Relaxed structures from a DFT study of an O vacancy near the interface of amorphous HfO2 on amorphous In2O3

They can include metastable forms and reference structures, such as a clean host or a free molecule. Learned potentials proposed many of the starting structures, and made any amorphous part.

A periodic cell (Hf40In52O157, charge +2), relaxed in r2SCAN:
249
Lattice="11 0 0 0 11 0 0 0 26.2338" pbc="T T T"
O 10.944 9.459 0.019
Hf 7.729 8.178 0.147
O 5.928 9.552 0.212
O 9.537 7.207 0.301
O 10.756 4.447 0.42
Hf 6.378 5.085 0.483
In 1.544 5.576 0.539
In 9.831 0.15 0.629
O 1.063 0.786 0.585
O 7.715 0.922 0.735
O 2.594 3.703 0.946
O 2.893 9.654 1.149
In 5.697 0.418 1.358
In 0.697 2.825 1.406
O 6.331 7.156 1.506
O 3.737 1.324 1.581
In 4.548 8.467 1.602
O 8.642 9.377 1.625
O 9.871 1.86 1.935
In 10.765 8.269 1.877
O 1.622 7.175 1.981
In 7.942 2.736 2.106
O 5.253 4.748 2.101
In 2.107 0.123 2.46
O 7.981 4.843 2.526
O 6.04 2.038 2.658
In 4.082 3.096 2.714
O 0.851 4.748 2.834
O 5.518 9.999 3.032
O 0.213 10.092 3.051
O 1.33 1.93 3.288
In 7.5 9.252 3.31
In 9.892 5.257 3.414
O 4.268 7.4 3.446
In 6.145 6.04 3.499
O 10.008 7.361 3.65
In 2.245 6.398 3.783
In 10.231 1.404 3.959
O 8.168 2.06 4.146
O 3.37 4.502 4.194
O 7.165 7.591 4.385
O 2.645 10.542 4.502
In 6.257 1.007 4.628
O 4.293 2.013 4.648
O 10.297 3.425 4.644
In 1.431 3.618 4.637
In 4.167 9.017 4.895
O 7.817 10.512 4.895
In 0.76 9.574 5.051
O 2.204 8.014 5.248
O 6.317 5.025 5.388
O 9.146 5.443 5.576
O 1.209 5.585 5.566
In 8.915 7.468 5.583
O 10.64 0.427 5.696
In 8.239 3.549 5.665
In 4.696 3.728 5.839
In 3.132 0.873 6.13
O 5.046 10.679 6.103
O 6.591 2.413 6.279
O 1.724 2.519 6.377
O 10.295 8.851 6.406
O 4.575 7.907 6.663
In 8.919 10.482 6.664
In 10.706 4.971 6.988
In 2.575 6.706 6.994
O 7.554 7.874 7.132
In 5.977 6.324 7.19
O 4.132 5.197 7.262
O 9.595 3.119 7.408
In 0.283 1.566 7.55
O 4.115 2.325 7.474
O 1.831 10.873 7.599
In 5.925 1.377 7.937
In 5.685 9.328 7.892
O 7.341 10.764 8.046
O 1.524 5.005 8.118
O 10.037 6.455 8.277
O 10.065 0.084 8.376
In 2.922 3.615 8.601
O 7.256 5.116 8.581
O 1.645 7.688 8.552
In 0.351 9.281 8.598
O 4.661 10.932 9.006
In 8.242 7.177 9.069
O 5.947 7.627 9.101
O 1.468 2.147 9.357
In 8.678 3.49 9.362
In 2.632 0.338 9.613
O 6.591 2.363 9.644
In 0.67 6.057 9.704
O 9.535 8.856 9.675
O 10.442 4.345 9.966
In 8.588 10.801 10.003
O 4.032 4.193 10.201
In 6.024 4.469 10.204
O 1.33 9.969 10.442
O 9.31 1.799 10.622
O 6.659 9.997 10.804
In 5.553 0.79 10.914
In 0.341 2.877 11.105
O 7.919 7.295 11.172
O 3.568 7.434 11.241
In 5.678 7.996 11.171
O 3.578 1.141 11.339
O 7.83 4.255 11.305
O 0.452 7.155 11.433
O 1.66 4.734 11.52
O 5.732 5.897 11.739
In 9.684 8.268 11.806
In 1.994 8.597 11.875
In 3.647 5.427 11.975
O 9.034 10.283 12.059
In 8.279 2.58 12.443
O 6.74 1.169 12.521
O 0.963 1.591 12.747
In 7.674 5.865 12.745
O 10.234 3.683 12.875
In 0.226 5.515 12.945
In 3.04 2.259 13.053
O 4.469 3.711 13.119
O 5.851 8.675 13.188
O 0.22 9.047 13.285
In 7.215 10.249 13.252
In 10.489 10.987 13.348
O 9.505 6.798 13.406
O 3.143 9.082 13.55
O 9.284 1.575 14.026
O 7.223 3.503 14.175
O 1.626 3.939 14.22
O 3.985 6.1 14.16
O 3.68 1.031 14.605
Hf 0.144 2.667 14.609
O 6.72 6.042 14.582
O 0.797 6.444 14.741
Hf 4.546 8.106 14.719
O 8.775 9.323 14.677
Hf 5.417 4.336 14.807
In 2.27 10.453 14.815
O 0.525 0.565 15.149
Hf 10.466 8.039 15.126
O 6.921 0.373 15.16
Hf 2.45 5.524 15.524
Hf 7.963 2.23 15.625
O 9.711 3.659 15.657
O 1.222 8.852 15.714
O 6.204 8.448 15.845
O 3.618 3.878 15.944
O 3.881 9.772 16.086
Hf 4.957 0.639 16.193
O 5.927 2.626 16.272
O 9.254 6.553 16.273
O 3.368 7.198 16.335
Hf 7.173 6.855 16.447
Hf 8.113 10.092 16.487
O 9.166 0.852 16.605
O 0.928 2.475 16.615
O 5.73 5.376 16.717
O 10.075 9.385 16.903
Hf 9.431 4.76 17.296
Hf 0.12 0.793 17.399
O 1.774 5.083 17.387
Hf 2.307 8.556 17.369
O 8.073 3.255 17.484
O 6.281 10.732 17.485
O 3.697 1.197 17.634
Hf 2.613 3.149 17.66
O 7.869 8.39 17.773
O 1.548 10.443 17.882
Hf 6.272 4.004 18.006
O 0.701 7.511 18.136
O 7.679 5.636 18.26
O 4.437 3.466 18.59
O 10.645 4.472 18.806
Hf 9.956 8.633 18.805
O 8.522 10.397 18.838
O 1.536 1.698 18.969
O 10.117 1.58 19.06
Hf 6.614 9.687 19.12
O 3.209 9.06 19.195
Hf 2.958 0.175 19.356
Hf 1.253 5.844 19.357
O 5.879 7.851 19.387
O 3.197 6.265 19.601
O 2.172 3.915 19.668
O 9.106 7.195 19.915
O 5.002 10.752 19.894
Hf 0.283 2.945 20.141
O 6.192 4.463 20.116
Hf 7.189 6.405 20.208
O 10.545 9.905 20.26
Hf 8.999 0.6 20.438
Hf 4.063 7.694 20.5
O 7.275 1.811 20.639
Hf 4.144 3.708 20.558
O 0.561 7.428 20.658
O 3.727 1.727 20.807
O 7.215 10.249 21.079
O 0.325 4.91 21.207
O 1.992 10.761 21.224
O 8.468 5.136 21.314
O 9.649 2.477 21.398
Hf 5.654 0.803 21.498
O 5.516 6.652 21.51
Hf 0.894 9.11 21.73
Hf 9.963 6.529 21.819
Hf 7.491 3.503 21.863
O 1.178 2.466 21.997
O 3.272 4.75 22.048
O 7.837 7.592 22.013
O 2.829 8.1 22.043
O 5.44 2.857 22.185
O 9.38 0.108 22.397
O 10.064 8.51 22.651
O 4.342 10.935 22.741
Hf 2.554 1.066 22.809
Hf 8.105 9.533 22.86
Hf 1.405 4.452 23.004
O 0.737 6.453 23.194
Hf 10.34 1.739 23.286
O 6.491 4.796 23.252
Hf 6.471 6.826 23.363
O 6.879 0.327 23.57
O 8.318 2.915 23.63
Hf 4.494 4.442 23.722
O 6.224 8.846 23.683
O 0.894 0.559 23.807
O 3.089 2.83 23.847
O 9.317 6.249 23.891
O 1.198 9.014 23.853
O 10.914 3.58 24.025
O 4.557 6.498 23.959
Hf 2.64 7.309 23.978
O 2.536 5.233 24.582
Hf 5.053 10.305 24.553
Hf 10.514 7.85 24.693
O 8.649 9.031 24.8
O 3.181 0.423 24.886
O 3.567 8.888 24.949
O 9.427 1.119 25.046
Hf 7.475 1.679 25.036
In 9.39 4.566 25.099
O 7.006 6.503 25.393
O 5.488 1.202 25.562
O 1.303 7.306 25.62
Hf 1.846 10.07 25.571
O 5.045 4.047 25.654
In 3.557 2.293 25.878
O 7.747 3.63 26.213

A periodic cell (Hf40In52O157), relaxed in r2SCAN:
249
Lattice="11 0 0 0 11 0 0 0 26.2338" pbc="T T T"
O 7.79 3.86 0.076
O 6.05 9.564 0.116
O 9.558 7.135 0.199
Hf 7.647 8.19 0.194
Hf 6.253 5.185 0.375
O 10.963 4.53 0.46
In 1.772 5.616 0.477
In 9.824 0.221 0.641
O 1.051 0.824 0.58
O 7.726 0.975 0.75
O 2.695 3.672 0.989
O 2.761 9.645 1.078
In 3.756 7.754 1.207
In 5.711 0.284 1.405
In 0.771 2.864 1.459
O 3.769 1.249 1.593
O 6.862 6.896 1.588
O 8.681 9.37 1.63
O 9.92 1.944 1.926
In 10.725 8.275 1.851
In 7.943 2.742 2.143
O 5.454 4.625 2.108
O 1.584 7.201 2.053
In 2.139 0.09 2.457
O 6.072 1.981 2.661
In 4.174 3.021 2.731
O 0.968 4.72 2.932
O 0.211 10.119 3.067
O 8.144 4.579 3.189
O 1.384 1.895 3.312
In 7.562 9.153 3.336
O 5.699 10.154 3.258
O 4.316 7.304 3.423
In 6.259 5.991 3.499
In 10.078 5.282 3.602
O 9.999 7.406 3.683
In 2.341 6.325 3.82
In 10.302 1.339 3.947
O 8.249 1.842 4.12
O 3.458 4.425 4.211
O 7.136 7.567 4.493
O 2.713 10.474 4.491
In 6.327 0.862 4.6
O 4.34 1.933 4.673
O 10.381 3.35 4.75
In 1.521 3.546 4.698
In 4.28 8.95 4.796
In 0.813 9.514 5.037
O 7.926 10.333 4.989
O 2.252 7.965 5.247
In 8.236 3.576 5.41
O 6.348 5 5.432
O 1.248 5.53 5.598
In 8.929 7.486 5.639
O 10.759 0.394 5.715
O 9.222 5.458 5.676
In 4.773 3.653 5.845
In 3.204 0.794 6.14
O 6.679 2.368 6.211
O 5.113 10.629 6.168
O 1.84 2.491 6.453
O 10.38 8.817 6.466
O 4.61 7.863 6.637
In 9.023 10.49 6.691
In 10.727 4.904 7.044
In 2.614 6.68 6.998
In 5.999 6.289 7.178
O 7.574 7.846 7.196
O 4.155 5.14 7.269
O 9.653 3.055 7.442
O 4.206 2.274 7.493
In 0.33 1.553 7.552
O 1.895 10.837 7.619
In 6.018 1.327 7.878
In 5.733 9.284 7.862
O 7.418 10.729 8.089
O 1.553 4.973 8.154
O 10.08 6.438 8.323
O 10.141 0.058 8.413
In 2.967 3.571 8.557
O 7.276 5.112 8.603
O 1.706 7.655 8.585
In 0.388 9.231 8.59
O 4.722 10.901 9.018
In 8.266 7.134 9.095
O 5.935 7.608 9.122
In 8.695 3.455 9.33
O 1.51 2.121 9.379
In 2.676 0.301 9.598
O 6.634 2.344 9.608
In 0.703 6.035 9.725
O 9.566 8.828 9.699
O 10.436 4.341 9.991
In 8.63 10.775 10
O 4.042 4.141 10.207
In 6.032 4.447 10.187
O 1.351 9.953 10.447
O 9.334 1.776 10.636
In 5.592 0.774 10.861
O 6.692 9.971 10.866
In 0.351 2.864 11.086
O 7.92 7.278 11.193
In 5.686 7.977 11.176
O 3.613 1.082 11.337
O 7.834 4.24 11.293
O 3.573 7.419 11.273
O 1.667 4.715 11.534
O 0.464 7.138 11.457
O 5.734 5.868 11.744
In 9.688 8.254 11.815
In 1.995 8.589 11.878
In 3.65 5.406 11.958
O 9.042 10.277 12.068
In 8.28 2.57 12.42
O 6.721 1.185 12.509
In 7.678 5.83 12.749
O 0.976 1.599 12.751
O 10.227 3.675 12.868
In 3.059 2.219 13.002
In 0.227 5.504 12.956
O 4.435 3.706 13.131
O 5.829 8.668 13.197
In 7.195 10.249 13.22
In 10.491 0.002 13.332
O 0.204 9.052 13.293
O 9.501 6.786 13.414
O 3.12 9.099 13.559
O 9.267 1.578 14.018
O 7.203 3.529 14.151
O 1.573 3.986 14.243
O 3.985 6.103 14.169
O 3.658 1.04 14.6
Hf 0.125 2.679 14.604
O 6.721 6.055 14.583
O 0.791 6.485 14.733
Hf 4.522 8.117 14.717
O 8.738 9.312 14.682
Hf 5.389 4.359 14.801
In 2.246 10.47 14.822
O 6.893 0.386 15.143
O 0.5 0.577 15.143
Hf 10.447 8.055 15.124
Hf 2.426 5.543 15.521
Hf 7.932 2.248 15.6
O 9.682 3.675 15.638
O 1.197 8.877 15.717
O 3.588 3.896 15.938
O 6.162 8.463 15.855
O 3.856 9.794 16.09
Hf 4.928 0.659 16.19
O 5.896 2.646 16.246
O 9.241 6.576 16.269
O 3.339 7.22 16.334
Hf 7.153 6.879 16.437
Hf 8.088 10.116 16.477
O 9.13 0.882 16.594
O 0.886 2.483 16.612
O 5.696 5.404 16.706
O 10.059 9.442 16.902
Hf 9.4 4.777 17.276
Hf 0.074 0.804 17.405
O 1.724 5.098 17.367
Hf 2.28 8.576 17.369
O 8.035 3.277 17.457
O 6.259 10.766 17.478
O 3.661 1.222 17.621
Hf 2.569 3.168 17.649
O 7.853 8.421 17.755
O 1.522 10.469 17.871
Hf 6.238 4.029 17.992
O 0.665 7.533 18.109
O 7.653 5.658 18.232
O 4.397 3.495 18.56
O 10.602 4.495 18.791
Hf 9.932 8.666 18.8
O 8.493 10.428 18.834
O 1.492 1.72 18.965
O 10.073 1.617 19.052
Hf 6.588 9.723 19.118
O 3.173 9.098 19.185
Hf 1.204 5.872 19.347
Hf 2.917 0.207 19.356
O 5.844 7.891 19.353
O 2.128 3.943 19.641
O 3.148 6.308 19.552
O 9.069 7.226 19.883
O 4.964 10.781 19.878
Hf 0.24 2.977 20.139
O 6.147 4.5 20.072
Hf 7.155 6.434 20.181
O 10.527 9.954 20.229
Hf 8.946 0.649 20.442
Hf 4.103 3.745 20.531
Hf 4.025 7.719 20.474
O 7.227 1.862 20.621
O 0.514 7.463 20.622
O 3.691 1.765 20.766
O 7.18 10.312 21.064
O 0.284 4.946 21.183
O 1.958 10.808 21.221
O 8.428 5.169 21.279
O 9.598 2.53 21.382
O 5.467 6.659 21.445
Hf 5.6 0.846 21.476
Hf 0.855 9.149 21.701
Hf 9.912 6.566 21.809
Hf 7.449 3.546 21.866
O 1.115 2.517 22.003
O 3.195 4.769 22.003
O 7.792 7.625 21.966
O 2.782 8.139 21.998
O 5.38 2.911 22.151
O 9.352 0.157 22.383
O 10.021 8.552 22.596
O 4.323 0.025 22.751
Hf 2.506 1.111 22.831
Hf 8.07 9.577 22.867
Hf 1.335 4.482 23.004
O 6.444 4.849 23.214
O 0.701 6.5 23.166
Hf 10.263 1.823 23.304
Hf 6.408 6.887 23.313
O 6.138 8.905 23.543
O 6.877 0.335 23.608
O 8.208 2.869 23.588
Hf 4.441 4.468 23.664
O 0.84 0.649 23.831
O 3.031 2.867 23.834
O 9.275 6.302 23.849
O 1.147 9.083 23.804
O 4.486 6.526 23.864
Hf 2.594 7.364 23.946
O 10.788 3.693 24.025
O 2.496 5.264 24.548
Hf 5.044 10.312 24.573
Hf 10.47 7.919 24.663
O 8.607 9.016 24.762
O 3.155 0.466 24.871
O 3.519 8.953 24.869
O 9.389 1.155 25.041
Hf 7.435 1.698 25.045
In 9.481 4.85 25.322
O 6.867 6.641 25.312
O 5.48 1.19 25.603
O 5.007 4.005 25.558
O 1.288 7.382 25.6
Hf 1.78 10.141 25.553
In 3.589 2.278 25.888
O 10.876 9.499 26.226

A periodic cell (Hf40In52O157, charge +1, net moment 1 μB), relaxed in r2SCAN:
249
Lattice="11 0 0 0 11 0 0 0 26.2338" pbc="T T T"
O 10.946 9.452 0.007
Hf 7.73 8.172 0.159
O 5.935 9.545 0.196
O 9.542 7.203 0.301
O 10.749 4.438 0.42
Hf 6.413 5.085 0.524
In 9.828 0.141 0.626
O 1.061 0.779 0.574
In 1.524 5.583 0.605
O 7.714 0.912 0.723
O 2.59 3.704 0.936
O 2.892 9.665 1.138
In 5.698 0.415 1.358
In 0.698 2.811 1.389
O 6.346 7.162 1.512
O 3.738 1.327 1.574
In 4.543 8.466 1.599
O 8.647 9.38 1.62
O 9.872 1.851 1.924
In 10.758 8.286 1.889
O 1.619 7.213 2.001
In 7.949 2.726 2.095
O 5.216 4.778 2.093
O 7.95 4.851 2.447
In 2.112 0.125 2.462
O 6.039 2.054 2.638
In 4.08 3.103 2.713
O 0.85 4.775 2.816
O 5.515 9.995 3.014
O 0.204 10.113 3.054
O 1.33 1.94 3.275
In 7.5 9.257 3.316
In 9.869 5.261 3.389
O 4.261 7.403 3.447
In 6.106 6.055 3.513
O 9.975 7.361 3.634
In 2.244 6.414 3.796
In 10.229 1.399 3.954
O 8.165 2.073 4.138
O 3.366 4.506 4.197
O 7.144 7.599 4.394
O 2.648 10.549 4.499
In 6.26 1.018 4.628
O 4.3 2.014 4.644
O 10.293 3.435 4.612
In 1.426 3.626 4.627
In 4.169 9.021 4.902
O 7.819 10.525 4.897
In 0.76 9.59 5.061
O 2.202 8.027 5.262
O 6.313 5.025 5.387
O 9.141 5.45 5.559
O 1.212 5.591 5.567
In 8.906 7.479 5.58
O 10.641 0.441 5.703
In 8.239 3.553 5.671
In 4.692 3.728 5.843
In 3.134 0.877 6.133
O 5.047 10.679 6.115
O 6.594 2.415 6.286
O 1.729 2.527 6.368
O 10.294 8.856 6.415
O 4.57 7.901 6.671
In 8.918 10.49 6.671
In 10.706 4.989 6.975
In 2.579 6.715 7.003
O 7.547 7.877 7.137
In 5.979 6.322 7.192
O 4.131 5.194 7.276
O 9.605 3.136 7.412
O 4.117 2.324 7.483
In 0.288 1.58 7.552
O 1.833 10.882 7.612
In 5.93 1.379 7.945
In 5.683 9.33 7.89
O 1.518 5.01 8.125
O 7.346 10.764 8.071
O 10.028 6.454 8.28
O 10.069 0.097 8.385
In 2.929 3.628 8.603
O 7.261 5.123 8.594
O 1.645 7.696 8.565
In 0.358 9.298 8.596
O 4.668 10.934 9.03
In 8.238 7.19 9.073
O 5.952 7.638 9.115
O 1.472 2.16 9.367
In 8.689 3.505 9.367
In 2.637 0.35 9.621
O 6.595 2.368 9.657
In 0.659 6.073 9.699
O 9.543 8.86 9.684
O 10.436 4.37 10.011
In 8.594 10.809 10.006
O 4.036 4.192 10.214
In 6.029 4.471 10.209
O 1.33 9.982 10.456
O 9.32 1.81 10.635
In 5.557 0.804 10.923
O 6.664 10.004 10.854
In 0.35 2.884 11.111
O 7.924 7.306 11.183
In 5.681 8.003 11.18
O 7.833 4.261 11.322
O 3.575 7.436 11.252
O 3.579 1.143 11.36
O 0.463 7.155 11.443
O 1.673 4.724 11.548
O 5.737 5.902 11.748
In 9.694 8.272 11.807
In 2.002 8.602 11.872
In 3.655 5.427 11.98
O 9.046 10.289 12.066
O 6.741 1.183 12.537
In 8.288 2.584 12.45
In 7.678 5.874 12.748
O 0.967 1.592 12.757
O 10.243 3.683 12.897
In 0.229 5.517 12.945
In 3.046 2.267 13.065
O 4.483 3.71 13.133
O 5.858 8.666 13.209
In 7.217 10.25 13.239
O 0.225 9.049 13.296
In 10.509 10.998 13.334
O 9.514 6.802 13.413
O 3.147 9.078 13.558
O 9.291 1.571 14.034
O 7.233 3.502 14.193
O 1.642 3.924 14.238
O 3.993 6.096 14.172
O 3.683 1.03 14.616
Hf 0.151 2.664 14.618
O 6.732 6.039 14.591
O 0.803 6.435 14.748
Hf 4.551 8.101 14.726
O 8.768 9.302 14.687
Hf 5.428 4.333 14.815
In 2.275 10.448 14.819
Hf 10.471 8.037 15.126
O 6.927 0.366 15.166
O 0.53 0.559 15.155
Hf 2.457 5.517 15.529
Hf 7.97 2.222 15.631
O 9.72 3.651 15.672
O 1.231 8.844 15.721
O 6.198 8.437 15.867
O 3.631 3.875 15.956
O 3.885 9.768 16.093
Hf 4.964 0.634 16.197
O 5.935 2.618 16.283
O 9.264 6.547 16.282
O 3.373 7.189 16.347
Hf 7.18 6.85 16.455
Hf 8.121 10.085 16.487
O 9.174 0.845 16.61
O 0.939 2.466 16.625
O 5.738 5.371 16.727
O 10.087 9.386 16.905
Hf 9.437 4.756 17.304
Hf 0.128 0.783 17.401
O 1.781 5.074 17.392
Hf 2.314 8.549 17.375
O 8.08 3.248 17.493
O 6.288 10.726 17.489
O 3.708 1.189 17.642
Hf 2.624 3.142 17.667
O 7.883 8.385 17.776
O 1.556 10.436 17.89
Hf 6.28 3.997 18.014
O 0.707 7.504 18.141
O 7.687 5.63 18.268
O 4.449 3.454 18.6
O 10.654 4.464 18.81
Hf 9.964 8.628 18.806
O 8.531 10.392 18.838
O 1.55 1.69 18.977
O 10.129 1.573 19.06
Hf 6.623 9.679 19.121
O 3.22 9.057 19.199
Hf 2.971 0.167 19.365
Hf 1.263 5.837 19.363
O 5.888 7.843 19.384
O 3.203 6.272 19.597
O 2.186 3.91 19.671
O 9.112 7.194 19.917
O 5.015 10.74 19.904
Hf 0.297 2.937 20.144
O 6.201 4.457 20.123
Hf 7.197 6.401 20.219
O 10.553 9.897 20.263
Hf 9.011 0.591 20.438
Hf 4.073 7.691 20.506
O 7.287 1.801 20.634
Hf 4.161 3.688 20.57
O 0.569 7.422 20.66
O 3.735 1.712 20.817
O 7.231 10.237 21.076
O 0.339 4.903 21.205
O 1.998 10.75 21.227
O 8.485 5.125 21.307
O 9.663 2.467 21.395
Hf 5.675 0.786 21.516
O 5.527 6.657 21.513
Hf 0.903 9.101 21.738
Hf 9.973 6.52 21.822
Hf 7.501 3.495 21.858
O 1.191 2.459 21.995
O 3.291 4.741 22.042
O 7.848 7.58 22.017
O 2.834 8.09 22.047
O 5.458 2.836 22.187
O 9.389 0.1 22.396
O 10.072 8.502 22.653
O 4.343 10.918 22.737
Hf 2.567 1.059 22.811
Hf 8.115 9.525 22.861
Hf 1.422 4.444 23.005
O 6.497 4.795 23.233
O 0.745 6.442 23.19
Hf 10.347 1.732 23.286
Hf 6.484 6.821 23.376
O 6.88 0.329 23.548
O 8.33 2.906 23.618
Hf 4.503 4.445 23.74
O 6.226 8.845 23.666
O 0.9 0.548 23.801
O 3.101 2.826 23.843
O 9.322 6.24 23.887
O 1.203 8.999 23.86
O 10.925 3.572 24.02
O 4.57 6.501 23.963
Hf 2.644 7.297 23.989
O 2.558 5.225 24.562
Hf 5.055 10.293 24.555
Hf 10.519 7.839 24.703
O 8.645 9.017 24.797
O 3.187 0.425 24.879
O 3.567 8.885 24.949
O 9.427 1.108 25.037
Hf 7.476 1.679 25.035
In 9.394 4.556 25.094
O 7.013 6.49 25.401
O 5.494 1.19 25.552
O 1.302 7.272 25.623
Hf 1.847 10.078 25.571
O 5.076 4.04 25.658
In 3.574 2.298 25.879
O 7.756 3.61 26.189

A periodic cell (Hf40In52O157, charge +1, net moment 1 μB), relaxed in r2SCAN:
249
Lattice="11 0 0 0 11 0 0 0 26.2338" pbc="T T T"
O 7.749 3.724 0.026
O 10.898 9.497 -0.002
Hf 7.649 8.19 0.208
O 6.009 9.565 0.15
O 9.556 7.213 0.28
O 10.788 4.465 0.444
Hf 6.329 5.143 0.41
In 1.596 5.546 0.467
In 9.79 0.178 0.65
O 1.024 0.84 0.563
O 7.706 0.947 0.743
O 2.611 3.693 0.95
O 2.752 9.733 1.083
In 3.764 7.948 1.318
In 5.677 0.318 1.398
In 0.703 2.834 1.426
O 3.739 1.306 1.587
O 6.73 6.958 1.565
O 8.654 9.394 1.647
In 10.743 8.279 1.849
O 9.875 1.881 1.955
O 1.729 7.181 1.964
In 7.932 2.736 2.141
O 5.342 4.703 2.089
In 2.103 0.142 2.466
O 6.049 2.014 2.644
In 4.146 3.065 2.725
O 8.093 4.711 2.867
O 0.923 4.769 2.873
O 0.226 10.087 3.045
O 1.332 1.929 3.299
In 7.503 9.221 3.332
O 5.635 10.196 3.264
O 4.301 7.377 3.377
In 9.993 5.26 3.515
In 6.276 6.001 3.475
O 10.107 7.379 3.678
In 2.303 6.341 3.812
In 10.243 1.374 3.976
O 8.194 1.971 4.162
O 3.42 4.461 4.203
O 7.19 7.578 4.44
O 2.678 10.517 4.495
In 6.287 0.923 4.61
O 4.315 1.977 4.666
O 10.349 3.39 4.703
In 1.483 3.58 4.668
In 4.246 9.005 4.805
O 7.916 10.432 4.949
In 0.794 9.53 5.031
O 2.252 7.985 5.224
O 6.357 5.003 5.4
In 8.25 3.554 5.593
O 9.197 5.452 5.63
O 1.244 5.553 5.59
In 8.956 7.483 5.606
O 10.715 0.403 5.707
In 4.751 3.687 5.847
In 3.17 0.833 6.142
O 5.077 10.661 6.166
O 6.626 2.386 6.26
O 1.782 2.507 6.418
O 10.365 8.831 6.446
O 4.615 7.885 6.608
In 8.98 10.474 6.692
In 10.73 4.941 7.024
In 2.617 6.699 6.99
In 6.01 6.313 7.161
O 7.587 7.862 7.158
O 4.164 5.174 7.26
O 9.609 3.093 7.412
O 4.158 2.298 7.491
In 0.313 1.556 7.551
O 1.868 10.857 7.62
In 5.967 1.341 7.914
In 5.703 9.307 7.866
O 1.554 4.994 8.136
O 7.383 10.739 8.082
O 10.075 6.453 8.304
O 10.108 0.075 8.399
In 2.949 3.592 8.582
O 7.276 5.119 8.586
O 1.695 7.674 8.563
In 0.383 9.255 8.594
O 4.694 10.914 9.03
In 8.263 7.16 9.077
O 5.943 7.624 9.099
In 8.686 3.472 9.347
O 1.489 2.136 9.369
In 2.657 0.323 9.613
O 6.612 2.358 9.627
In 0.702 6.047 9.717
O 9.558 8.846 9.684
O 10.449 4.336 9.96
In 8.608 10.789 10.004
O 4.041 4.175 10.204
In 6.032 4.466 10.186
O 1.344 9.961 10.447
O 9.32 1.79 10.63
In 5.571 0.791 10.895
O 6.676 9.988 10.856
In 0.345 2.869 11.095
O 7.922 7.292 11.176
In 5.683 7.992 11.165
O 3.593 1.123 11.346
O 7.835 4.253 11.298
O 3.572 7.428 11.255
O 0.461 7.147 11.444
O 1.665 4.727 11.527
O 5.736 5.889 11.734
In 9.69 8.263 11.807
In 1.997 8.594 11.879
In 3.653 5.419 11.966
O 9.041 10.281 12.063
In 8.28 2.581 12.433
O 6.733 1.182 12.521
In 7.673 5.856 12.743
O 0.965 1.594 12.751
O 10.232 3.68 12.87
In 0.227 5.511 12.95
In 3.044 2.248 13.037
O 4.456 3.711 13.126
O 5.842 8.664 13.194
In 7.203 10.247 13.229
O 0.214 9.048 13.29
In 10.488 10.992 13.345
O 9.503 6.794 13.407
O 3.135 9.091 13.556
O 9.276 1.578 14.023
O 7.214 3.515 14.167
O 1.605 3.956 14.229
O 3.985 6.102 14.164
O 3.666 1.038 14.607
Hf 0.135 2.671 14.608
O 6.72 6.048 14.583
O 0.792 6.46 14.739
Hf 4.537 8.111 14.718
O 8.758 9.319 14.677
Hf 5.406 4.346 14.806
In 2.258 10.461 14.819
O 0.511 0.569 15.149
Hf 10.456 8.047 15.125
O 6.905 0.377 15.153
Hf 2.439 5.532 15.522
Hf 7.947 2.235 15.613
O 9.698 3.665 15.649
O 1.21 8.863 15.716
O 3.604 3.886 15.944
O 6.186 8.455 15.851
O 3.869 9.782 16.088
Hf 4.942 0.647 16.193
O 5.912 2.633 16.261
O 9.245 6.563 16.271
O 3.353 7.207 16.335
Hf 7.162 6.865 16.445
Hf 8.098 10.1 16.481
O 9.148 0.863 16.6
O 0.908 2.477 16.615
O 5.713 5.387 16.715
O 10.065 9.408 16.902
Hf 9.414 4.766 17.286
Hf 0.097 0.797 17.403
O 1.748 5.088 17.376
Hf 2.292 8.563 17.37
O 8.054 3.263 17.471
O 6.268 10.747 17.484
O 3.679 1.205 17.632
Hf 2.591 3.157 17.655
O 7.86 8.403 17.767
O 1.532 10.453 17.881
Hf 6.256 4.012 18.002
O 0.679 7.519 18.121
O 7.665 5.644 18.25
O 4.419 3.472 18.579
O 10.623 4.479 18.797
Hf 9.939 8.645 18.802
O 8.507 10.412 18.836
O 1.516 1.707 18.969
O 10.093 1.596 19.06
Hf 6.6 9.705 19.122
O 3.197 9.085 19.186
Hf 1.226 5.855 19.349
Hf 2.939 0.189 19.36
O 5.861 7.872 19.376
O 3.164 6.301 19.567
O 2.154 3.929 19.655
O 9.08 7.21 19.905
O 4.988 10.768 19.898
Hf 0.262 2.956 20.141
O 6.17 4.474 20.099
Hf 7.166 6.415 20.2
O 10.531 9.925 20.245
Hf 8.974 0.617 20.444
Hf 4.129 3.717 20.547
Hf 4.037 7.711 20.488
O 7.259 1.838 20.645
O 0.53 7.442 20.636
O 3.707 1.742 20.805
O 7.207 10.28 21.072
O 0.302 4.919 21.193
O 1.97 10.779 21.225
O 8.45 5.144 21.295
O 9.628 2.494 21.405
Hf 5.643 0.814 21.508
O 5.478 6.651 21.471
Hf 0.864 9.125 21.716
Hf 9.937 6.542 21.816
Hf 7.474 3.525 21.88
O 1.151 2.479 21.992
O 3.237 4.764 22.016
O 7.807 7.598 21.999
O 2.796 8.126 22.023
O 5.416 2.881 22.18
O 9.377 0.119 22.396
O 10.032 8.517 22.622
O 4.334 10.971 22.75
Hf 2.553 1.093 22.805
Hf 8.088 9.549 22.871
Hf 1.382 4.461 22.99
O 6.462 4.837 23.228
O 0.729 6.468 23.163
Hf 10.312 1.76 23.299
Hf 6.411 6.878 23.336
O 6.878 0.356 23.579
O 8.288 2.939 23.647
O 6.157 8.897 23.585
Hf 4.466 4.464 23.687
O 0.886 0.592 23.827
O 3.061 2.859 23.828
O 1.148 9.039 23.834
O 9.314 6.249 23.884
O 4.494 6.524 23.905
O 10.89 3.604 24.027
Hf 2.59 7.34 23.965
O 2.505 5.248 24.57
Hf 5.042 10.305 24.589
Hf 10.462 7.874 24.7
O 8.61 9.003 24.774
O 3.18 0.471 24.866
O 3.506 8.93 24.939
O 9.403 1.133 25.044
Hf 7.447 1.693 25.056
In 9.405 4.613 25.144
O 6.913 6.591 25.329
Hf 1.758 10.184 25.51
O 5.48 1.203 25.595
O 5.005 4.05 25.602
O 1.271 7.313 25.619
In 3.578 2.304 25.882
